Relaxed surfaces of Zr2Ir (I4/mcm)

Miller indices refer to the conventional cell with roughly a = 6.5 Å, c = 5.7 Å. A slab's termination, or an adsorbate's site, needn't be the most stable one. Unless it was free, the lattice is the bulk crystal's, which may come from another functional.

A (110) slab (8 Ir and 16 Zr atoms), relaxed in r2SCAN:
24
Lattice="5.4305 0 0 -0.7218 9.7872 0 0 0 24.1951" pbc="T T F"
Zr 1.561 7.724 7.807
Zr 3.963 9.404 7.807
Zr 2.043 1.174 9.092
Zr 4.203 6.166 9.092
Ir 0.047 8.564 9.749
Ir 4.754 1.261 9.752
Ir 1.493 6.079 9.752
Ir 3.123 3.67 9.928
Zr 0.408 3.67 10.447
Zr 2.762 8.564 10.622
Zr 0.649 0.386 12.098
Zr 3.293 2.053 12.098
Zr 2.954 5.287 12.098
Zr 0.167 6.954 12.098
Zr 2.762 8.564 13.573
Zr 0.408 3.67 13.748
Ir 3.123 3.67 14.267
Ir 4.754 1.261 14.443
Ir 1.493 6.079 14.443
Ir 0.047 8.564 14.446
Zr 2.043 1.174 15.103
Zr 4.203 6.166 15.103
Zr 1.561 7.724 16.388
Zr 3.963 9.404 16.388

A (110) slab with F added as an adsorbate (1 F, 16 Ir and 32 Zr atoms), relaxed in r2SCAN with the first 28 atoms held:
49
Lattice="4.7087 9.7872 0 -10.8609 0 0 0 0 24.1951" pbc="T T F"
Zr -3.869 7.724 6.557
Zr 1.561 7.724 6.557
Zr -1.467 9.404 6.557
Zr 3.963 9.404 6.557
Zr -8.818 1.174 7.842
Zr -3.387 1.174 7.842
Zr -6.658 6.166 7.842
Zr -1.227 6.166 7.842
Ir -6.107 1.261 8.502
Ir -0.676 1.261 8.502
Ir -3.938 6.079 8.502
Ir 1.493 6.079 8.502
Ir -5.383 8.564 8.499
Ir 0.047 8.564 8.499
Ir -7.738 3.67 8.678
Ir -2.307 3.67 8.678
Zr -5.022 3.67 9.197
Zr 0.408 3.67 9.197
Zr -2.668 8.564 9.372
Zr 2.762 8.564 9.372
Zr -10.212 0.386 10.848
Zr -4.781 0.386 10.848
Zr -7.568 2.053 10.848
Zr -2.138 2.053 10.848
Zr -7.907 5.287 10.848
Zr -2.476 5.287 10.848
Zr -5.263 6.954 10.848
Zr 0.167 6.954 10.848
Zr 2.762 8.564 12.322
Zr -2.668 8.564 12.375
Zr -5.022 3.67 12.519
Zr 0.408 3.67 12.467
Ir -7.733 3.681 13.018
Ir -2.312 3.659 13.018
Ir -6.116 1.255 13.24
Ir -0.674 1.268 13.186
Ir -3.929 6.085 13.24
Ir 1.491 6.073 13.186
Ir 0.021 8.538 13.225
Ir -5.358 8.589 13.225
Zr -8.832 1.214 13.764
Zr -3.401 1.163 13.843
Zr -1.213 6.126 13.764
Zr -6.643 6.177 13.843
Zr 1.594 7.704 15.138
Zr 3.931 9.423 15.138
Zr -3.967 7.722 15.235
Zr -1.369 9.406 15.235
F -2.668 8.564 16.723

A (110) slab with F added as an adsorbate (1 F, 16 Ir and 32 Zr atoms), relaxed in r2SCAN with the first 28 atoms held:
49
Lattice="4.7087 9.7872 0 -10.8609 0 0 0 0 24.1951" pbc="T T F"
Zr -3.869 7.724 6.557
Zr 1.561 7.724 6.557
Zr -1.467 9.404 6.557
Zr 3.963 9.404 6.557
Zr -8.818 1.174 7.842
Zr -3.387 1.174 7.842
Zr -6.658 6.166 7.842
Zr -1.227 6.166 7.842
Ir -6.107 1.261 8.502
Ir -0.676 1.261 8.502
Ir -3.938 6.079 8.502
Ir 1.493 6.079 8.502
Ir -5.383 8.564 8.499
Ir 0.047 8.564 8.499
Ir -7.738 3.67 8.678
Ir -2.307 3.67 8.678
Zr -5.022 3.67 9.197
Zr 0.408 3.67 9.197
Zr -2.668 8.564 9.372
Zr 2.762 8.564 9.372
Zr -10.212 0.386 10.848
Zr -4.781 0.386 10.848
Zr -7.568 2.053 10.848
Zr -2.138 2.053 10.848
Zr -7.907 5.287 10.848
Zr -2.476 5.287 10.848
Zr -5.263 6.954 10.848
Zr 0.167 6.954 10.848
Zr -2.681 8.566 12.329
Zr 2.751 8.559 12.313
Zr -5.019 3.683 12.515
Zr 0.408 3.669 12.495
Ir -7.741 3.655 13.012
Ir -2.302 3.681 13.024
Ir -6.106 1.252 13.171
Ir -0.641 1.286 13.207
Ir -3.911 6.099 13.217
Ir 1.478 6.068 13.183
Ir 0.011 8.529 13.164
Ir -5.367 8.588 13.242
Zr -3.39 1.171 13.82
Zr -6.661 6.182 13.838
Zr -8.815 1.195 13.908
Zr -1.24 6.165 13.874
Zr 1.529 7.706 15.135
Zr 3.844 9.407 15.104
Zr -3.926 7.729 15.177
Zr -1.384 9.448 15.156
F -8.069 0.076 15.975

A (110) slab with F added as an adsorbate (1 F, 16 Ir and 32 Zr atoms), relaxed in r2SCAN with the first 28 atoms held:
49
Lattice="4.7087 9.7872 0 -10.8609 0 0 0 0 24.1951" pbc="T T F"
Zr -3.869 7.724 6.557
Zr 1.561 7.724 6.557
Zr -1.467 9.404 6.557
Zr 3.963 9.404 6.557
Zr -8.818 1.174 7.842
Zr -3.387 1.174 7.842
Zr -6.658 6.166 7.842
Zr -1.227 6.166 7.842
Ir -6.107 1.261 8.502
Ir -0.676 1.261 8.502
Ir -3.938 6.079 8.502
Ir 1.493 6.079 8.502
Ir -5.383 8.564 8.499
Ir 0.047 8.564 8.499
Ir -7.738 3.67 8.678
Ir -2.307 3.67 8.678
Zr -5.022 3.67 9.197
Zr 0.408 3.67 9.197
Zr -2.668 8.564 9.372
Zr 2.762 8.564 9.372
Zr -10.212 0.386 10.848
Zr -4.781 0.386 10.848
Zr -7.568 2.053 10.848
Zr -2.138 2.053 10.848
Zr -7.907 5.287 10.848
Zr -2.476 5.287 10.848
Zr -5.263 6.954 10.848
Zr 0.167 6.954 10.848
Zr 2.741 8.546 12.335
Zr -2.654 8.583 12.333
Zr -5.032 3.66 12.512
Zr 0.415 3.681 12.511
Ir -7.74 3.671 13.024
Ir -2.31 3.67 13.008
Ir -6.105 1.26 13.227
Ir -0.671 1.267 13.178
Ir -3.949 6.074 13.181
Ir 1.486 6.083 13.231
Ir -5.39 8.563 13.197
Ir 0.041 8.563 13.209
Zr -3.381 1.188 13.796
Zr -1.239 6.152 13.79
Zr -8.797 1.175 13.851
Zr -6.687 6.166 13.856
Zr -3.893 7.724 15.123
Zr 3.98 9.412 15.125
Zr 1.482 7.786 15.23
Zr -1.397 9.348 15.23
F 0.057 8.597 16.653

A (211) slab (8 Ir and 16 Zr atoms), relaxed in r2SCAN:
24
Lattice="5.4305 0 0 -0.8163 8.6613 0 0 0 24.0915" pbc="T T F"
Ir 2.305 5.514 7.761
Zr 0.613 0.86 7.929
Zr 3.364 2.96 8.227
Zr -0.499 5.791 8.158
Ir 0.628 3.34 8.689
Zr 2.356 8.04 8.736
Ir 4.602 1.347 10.055
Zr 2.18 5.29 10.313
Zr -0.398 7.552 10.738
Zr 1.901 1.796 10.768
Zr 4.832 3.965 11.201
Ir 2.33 7.933 11.368
Ir 0.746 5.976 12.723
Zr 4.49 1.283 12.891
Zr 1.992 3.452 13.323
Zr 3.474 6.357 13.353
Zr 0.896 8.619 13.778
Ir 4.72 3.9 14.036
Ir 3.265 1.908 15.402
Zr 0.72 5.869 15.356
Zr 0.529 2.288 15.864
Zr 3.575 8.118 15.934
Zr 3.28 4.388 16.163
Ir 0.771 8.395 16.33

A (211) slab with F added as an adsorbate (1 F, 16 Ir and 32 Zr atoms), relaxed in r2SCAN with the first 24 atoms held:
49
Lattice="4.6142 8.6613 0 -6.2467 8.6613 0 0 0 24.0915" pbc="T T F"
Ir -3.126 5.514 6.511
Ir 2.305 5.514 6.511
Zr -5.634 9.521 6.679
Zr -0.204 9.521 6.679
Zr -0.499 5.791 6.908
Zr -1.315 14.453 6.908
Zr -2.067 2.96 6.977
Zr -2.883 11.622 6.977
Ir 0.628 3.34 7.439
Ir -0.189 12.001 7.439
Zr -3.074 8.04 7.486
Zr 2.356 8.04 7.486
Ir -0.828 1.347 8.805
Ir -1.644 10.009 8.805
Zr -3.251 5.29 9.063
Zr 2.18 5.29 9.063
Zr -0.398 7.552 9.488
Zr -4.346 10.457 9.518
Zr 1.085 10.457 9.518
Zr -1.214 16.213 9.488
Zr -0.598 3.965 9.951
Zr -1.414 12.626 9.951
Ir -3.1 7.933 10.118
Ir 2.33 7.933 10.118
Ir 0.757 5.974 11.515
Ir -0.094 14.653 11.46
Zr -1.734 9.929 11.63
Zr 3.669 9.969 11.646
Zr -1.952 6.312 12.079
Zr -4.255 12.113 12.059
Zr 1.154 12.106 12.062
Zr -2.791 15.01 12.125
Zr -4.533 8.625 12.515
Zr 0.916 8.604 12.528
Ir -0.68 3.883 12.823
Ir -1.544 12.572 12.752
Ir -2.977 10.538 14.089
Zr -0.134 14.564 14.098
Zr 0.684 5.856 14.2
Ir 2.513 10.534 14.182
Zr -0.284 10.905 14.566
Zr 0.568 2.364 14.72
Zr -1.859 8.075 14.692
Zr 3.599 8.137 14.717
Zr -2.286 4.373 14.833
Zr -2.929 12.982 14.926
Ir -4.65 8.445 15.07
Ir 0.769 8.38 15.077
F 1.303 4.252 15.828

A (211) slab with F added as an adsorbate (1 F, 16 Ir and 32 Zr atoms), relaxed in r2SCAN with the first 24 atoms held:
49
Lattice="4.6142 8.6613 0 -6.2467 8.6613 0 0 0 24.0915" pbc="T T F"
Ir -3.126 5.514 6.511
Ir 2.305 5.514 6.511
Zr -5.634 9.521 6.679
Zr -0.204 9.521 6.679
Zr -0.499 5.791 6.908
Zr -1.315 14.453 6.908
Zr -2.067 2.96 6.977
Zr -2.883 11.622 6.977
Ir 0.628 3.34 7.439
Ir -0.189 12.001 7.439
Zr -3.074 8.04 7.486
Zr 2.356 8.04 7.486
Ir -0.828 1.347 8.805
Ir -1.644 10.009 8.805
Zr -3.251 5.29 9.063
Zr 2.18 5.29 9.063
Zr -0.398 7.552 9.488
Zr -4.346 10.457 9.518
Zr 1.085 10.457 9.518
Zr -1.214 16.213 9.488
Zr -0.598 3.965 9.951
Zr -1.414 12.626 9.951
Ir -3.1 7.933 10.118
Ir 2.33 7.933 10.118
Ir 0.738 5.973 11.456
Ir -0.028 14.628 11.491
Zr 3.687 9.93 11.624
Zr -1.785 9.951 11.644
Zr -1.939 6.352 12.117
Zr -4.24 12.122 12.116
Zr 1.208 12.126 12.061
Zr -2.749 15.011 12.099
Zr -4.506 8.592 12.543
Zr 0.878 8.626 12.483
Ir -0.663 3.863 12.799
Ir -1.46 12.541 12.795
Ir 2.419 10.505 14.048
Zr 0.812 5.895 14.066
Zr -0.077 14.529 14.142
Ir -3.004 10.617 14.189
Zr 3.566 8.105 14.672
Zr -1.866 8.179 14.672
Zr -0.271 11.006 14.653
Zr 0.544 2.318 14.838
Zr -2.874 13.147 14.9
Zr -2.015 4.258 14.992
Ir 0.773 8.397 15.03
Ir -4.681 8.437 15.091
F -0.373 3.648 16.269

A (211) slab with F added as an adsorbate (1 F, 16 Ir and 32 Zr atoms), relaxed in r2SCAN with the first 24 atoms held:
49
Lattice="4.6142 8.6613 0 -6.2467 8.6613 0 0 0 24.0915" pbc="T T F"
Ir -3.126 5.514 6.511
Ir 2.305 5.514 6.511
Zr -5.634 9.521 6.679
Zr -0.204 9.521 6.679
Zr -0.499 5.791 6.908
Zr -1.315 14.453 6.908
Zr -2.067 2.96 6.977
Zr -2.883 11.622 6.977
Ir 0.628 3.34 7.439
Ir -0.189 12.001 7.439
Zr -3.074 8.04 7.486
Zr 2.356 8.04 7.486
Ir -0.828 1.347 8.805
Ir -1.644 10.009 8.805
Zr -3.251 5.29 9.063
Zr 2.18 5.29 9.063
Zr -0.398 7.552 9.488
Zr -4.346 10.457 9.518
Zr 1.085 10.457 9.518
Zr -1.214 16.213 9.488
Zr -0.598 3.965 9.951
Zr -1.414 12.626 9.951
Ir -3.1 7.933 10.118
Ir 2.33 7.933 10.118
Ir 0.776 5.958 11.504
Ir -0.091 14.654 11.466
Zr -1.754 9.946 11.638
Zr 3.653 9.952 11.641
Zr -1.964 6.339 12.091
Zr -4.245 12.11 12.088
Zr 1.15 12.107 12.074
Zr -2.782 15.032 12.122
Zr -4.56 8.613 12.507
Zr 0.873 8.622 12.514
Ir -0.697 3.888 12.804
Ir -1.562 12.593 12.781
Zr 0.659 5.886 14.13
Ir -3.015 10.568 14.138
Zr -0.09 14.521 14.082
Ir 2.441 10.568 14.163
Zr 0.5 2.292 14.621
Zr -0.312 10.925 14.575
Zr -1.897 8.118 14.678
Zr 3.556 8.152 14.699
Zr -2.185 4.39 14.91
Ir -4.675 8.386 15.052
Ir 0.732 8.411 15.068
Zr -2.962 13.013 15.121
F -2.811 13.4 17.008

A (332) slab (14 Ir and 28 Zr atoms), relaxed in r2SCAN:
42
Lattice="9.1951 0 0 0 9.8137 0 0 0 23.236" pbc="T T F"
Zr 2.299 8.849 7.637
Zr 2.299 2.294 7.721
Ir 0.156 0.829 7.762
Ir 4.442 0.829 7.762
Zr 0.859 5.838 7.795
Zr 3.739 5.838 7.795
Zr 6.896 9.693 8.618
Ir 4.666 8.038 8.853
Ir 9.126 8.038 8.853
Zr 5.257 3.092 8.998
Zr 8.535 3.092 8.998
Zr 6.896 6.472 8.99
Zr 2.299 3.953 10.247
Ir 4.711 5.52 10.225
Ir 9.082 5.52 10.225
Zr 0.78 0.606 10.276
Zr 3.818 0.606 10.276
Zr 2.299 7.222 10.306
Zr 6.896 1.365 11.508
Ir 4.688 3.031 11.618
Ir 9.104 3.031 11.618
Zr 5.3 7.938 11.618
Zr 8.492 7.938 11.618
Zr 6.896 4.697 11.728
Zr 2.299 8.654 12.93
Ir 4.711 0.542 13.011
Ir 9.082 0.542 13.011
Zr 2.299 2.109 12.989
Zr 0.78 5.456 12.96
Zr 3.818 5.456 12.96
Zr 5.257 2.971 14.238
Zr 8.535 2.971 14.238
Zr 6.896 9.404 14.246
Ir 4.666 7.838 14.383
Ir 9.126 7.838 14.383
Zr 6.896 6.182 14.618
Zr 0.859 0.225 15.441
Zr 3.739 0.225 15.441
Zr 2.299 3.768 15.515
Ir 0.156 5.233 15.474
Ir 4.442 5.233 15.474
Zr 2.299 7.027 15.599

A (332) slab with F added as an adsorbate (1 F, 14 Ir and 28 Zr atoms), relaxed in r2SCAN with the first 24 atoms held:
43
Lattice="9.1951 0 0 0 9.8137 0 0 0 23.236" pbc="T T F"
Zr 2.299 8.849 6.387
Ir 0.156 0.829 6.512
Ir 4.442 0.829 6.512
Zr 2.299 2.294 6.471
Zr 0.859 5.838 6.545
Zr 3.739 5.838 6.545
Zr 6.896 9.693 7.368
Ir 4.666 8.038 7.603
Ir 9.126 8.038 7.603
Zr 5.257 3.092 7.748
Zr 8.535 3.092 7.748
Zr 6.896 6.472 7.74
Zr 0.78 0.606 9.026
Zr 3.818 0.606 9.026
Zr 2.299 3.953 8.997
Ir 4.711 5.52 8.975
Ir 9.082 5.52 8.975
Zr 2.299 7.222 9.056
Zr 6.896 1.365 10.258
Ir 4.688 3.031 10.368
Ir 9.104 3.031 10.368
Zr 5.3 7.938 10.368
Zr 8.492 7.938 10.368
Zr 6.896 4.697 10.478
Zr 2.299 2.105 11.746
Zr 0.785 5.455 11.706
Zr 3.813 5.455 11.706
Zr 2.299 8.661 11.689
Ir 4.702 0.549 11.771
Ir 9.091 0.549 11.771
Zr 5.239 2.988 12.999
Zr 8.554 2.988 12.998
Zr 6.896 9.406 12.998
Ir 4.67 7.83 13.123
Ir 9.122 7.83 13.123
Zr 6.896 6.186 13.351
Zr 0.8 0.208 14.206
Zr 3.797 0.208 14.206
Ir 0.181 5.264 14.233
Ir 4.416 5.264 14.233
Zr 2.299 3.756 14.263
Zr 2.299 7.033 14.401
F 2.3 9.005 15.581

A (332) slab with F added as an adsorbate (1 F, 14 Ir and 28 Zr atoms), relaxed in r2SCAN with the first 24 atoms held:
43
Lattice="9.1951 0 0 0 9.8137 0 0 0 23.236" pbc="T T F"
Zr 2.299 8.849 6.387
Ir 0.156 0.829 6.512
Ir 4.442 0.829 6.512
Zr 2.299 2.294 6.471
Zr 0.859 5.838 6.545
Zr 3.739 5.838 6.545
Zr 6.896 9.693 7.368
Ir 4.666 8.038 7.603
Ir 9.126 8.038 7.603
Zr 5.257 3.092 7.748
Zr 8.535 3.092 7.748
Zr 6.896 6.472 7.74
Zr 0.78 0.606 9.026
Zr 3.818 0.606 9.026
Zr 2.299 3.953 8.997
Ir 4.711 5.52 8.975
Ir 9.082 5.52 8.975
Zr 2.299 7.222 9.056
Zr 6.896 1.365 10.258
Ir 4.688 3.031 10.368
Ir 9.104 3.031 10.368
Zr 5.3 7.938 10.368
Zr 8.492 7.938 10.368
Zr 6.896 4.697 10.478
Ir 4.731 0.512 11.721
Ir 9.062 0.512 11.721
Zr 2.299 2.111 11.727
Zr 0.783 5.453 11.726
Zr 3.815 5.453 11.726
Zr 2.299 8.671 11.735
Zr 5.214 2.955 12.984
Zr 8.579 2.955 12.984
Zr 6.896 9.417 13.035
Ir 4.663 7.852 13.162
Ir 9.129 7.852 13.162
Zr 6.896 6.198 13.382
Zr 0.836 0.353 14.188
Zr 3.761 0.353 14.188
Ir 0.192 5.196 14.233
Ir 4.405 5.196 14.233
Zr 2.299 6.923 14.306
Zr 2.299 3.522 14.382
F 2.299 1.551 15.526

A (332) slab with F added as an adsorbate (1 F, 14 Ir and 28 Zr atoms), relaxed in r2SCAN with the first 24 atoms held:
43
Lattice="9.1951 0 0 0 9.8137 0 0 0 23.236" pbc="T T F"
Zr 2.299 8.849 6.387
Ir 0.156 0.829 6.512
Ir 4.442 0.829 6.512
Zr 2.299 2.294 6.471
Zr 0.859 5.838 6.545
Zr 3.739 5.838 6.545
Zr 6.896 9.693 7.368
Ir 4.666 8.038 7.603
Ir 9.126 8.038 7.603
Zr 5.257 3.092 7.748
Zr 8.535 3.092 7.748
Zr 6.896 6.472 7.74
Zr 0.78 0.606 9.026
Zr 3.818 0.606 9.026
Zr 2.299 3.953 8.997
Ir 4.711 5.52 8.975
Ir 9.082 5.52 8.975
Zr 2.299 7.222 9.056
Zr 6.896 1.365 10.258
Ir 4.688 3.031 10.368
Ir 9.104 3.031 10.368
Zr 5.3 7.938 10.368
Zr 8.492 7.938 10.368
Zr 6.896 4.697 10.478
Ir 4.725 0.533 11.735
Ir 9.068 0.533 11.735
Zr 0.791 5.449 11.709
Zr 3.807 5.449 11.709
Zr 2.299 8.666 11.72
Zr 2.299 2.108 11.798
Zr 5.237 2.971 12.983
Zr 8.555 2.971 12.983
Zr 6.896 9.417 13.013
Ir 4.676 7.86 13.165
Ir 9.117 7.86 13.165
Zr 6.896 6.184 13.349
Zr 0.805 0.267 14.21
Zr 3.792 0.267 14.21
Ir 0.136 5.234 14.236
Ir 4.462 5.234 14.236
Zr 2.299 3.779 14.26
Zr 2.299 6.916 14.267
F 2.298 0.251 15.76
